Relaxed surfaces of LaGa3Cu (P4/nmm)

Miller indices refer to the conventional cell with roughly a = 4.3 Å, c = 10.5 Å. A slab's termination, or an adsorbate's site, needn't be the most stable one. Unless it was free, the lattice is the bulk crystal's, which may come from another functional.

A (001) slab with Ga6 beyond the crystal's formula (Cu2Ga12La2), relaxed in r2SCAN:
16
Lattice="4.3499 0 0 0 4.3499 0 0 0 31.1233" pbc="T T F"
Ga 3.262 3.262 8.247
Ga 1.087 1.087 8.745
Ga 3.262 1.087 10.441
Ga 1.087 3.262 10.441
Ga 3.262 3.262 11.962
La 1.087 1.087 13.081
Ga 3.262 3.262 14.463
Cu 3.262 1.087 15.562
Cu 1.087 3.262 15.562
Ga 1.087 1.087 16.66
La 3.262 3.262 18.043
Ga 1.087 1.087 19.161
Ga 3.262 1.087 20.682
Ga 1.087 3.262 20.682
Ga 3.262 3.262 22.378
Ga 1.087 1.087 22.877

A (001) slab with Cu2 beyond the crystal's formula (Cu8Ga18La6), relaxed in r2SCAN:
32
Lattice="4.3499 0 0 0 8.6999 0 0 0 30.7055" pbc="T T F"
La 1.087 3.609 8.091
Ga 3.262 5.795 8.656
Ga 1.087 7.304 8.843
Ga 3.262 1.547 9.23
Cu 1.087 0.8 10.057
Cu 3.262 3.851 10.237
Cu 3.262 7.918 10.209
Cu 1.087 5.358 10.471
Ga 1.087 3.019 11.224
Ga 1.087 7.562 11.542
La 3.262 1.085 12.703
La 3.262 5.478 12.705
Ga 1.087 3.24 13.781
Ga 1.087 7.685 14.022
Ga 3.262 3.177 15.287
Ga 1.087 5.386 15.276
Ga 1.087 1.173 15.419
Ga 3.262 7.664 15.43
Ga 3.262 5.364 16.683
Ga 3.262 1.11 16.924
La 1.087 3.265 18.002
La 1.087 7.572 18.001
Ga 3.262 5.487 19.163
Ga 3.262 1.331 19.481
Cu 3.262 7.691 20.235
Cu 1.087 0.499 20.468
Cu 1.087 5.132 20.497
Cu 3.262 3.55 20.648
Ga 1.087 2.803 21.475
Ga 3.262 5.745 21.862
Ga 1.087 7.255 22.049
La 3.262 0.741 22.615
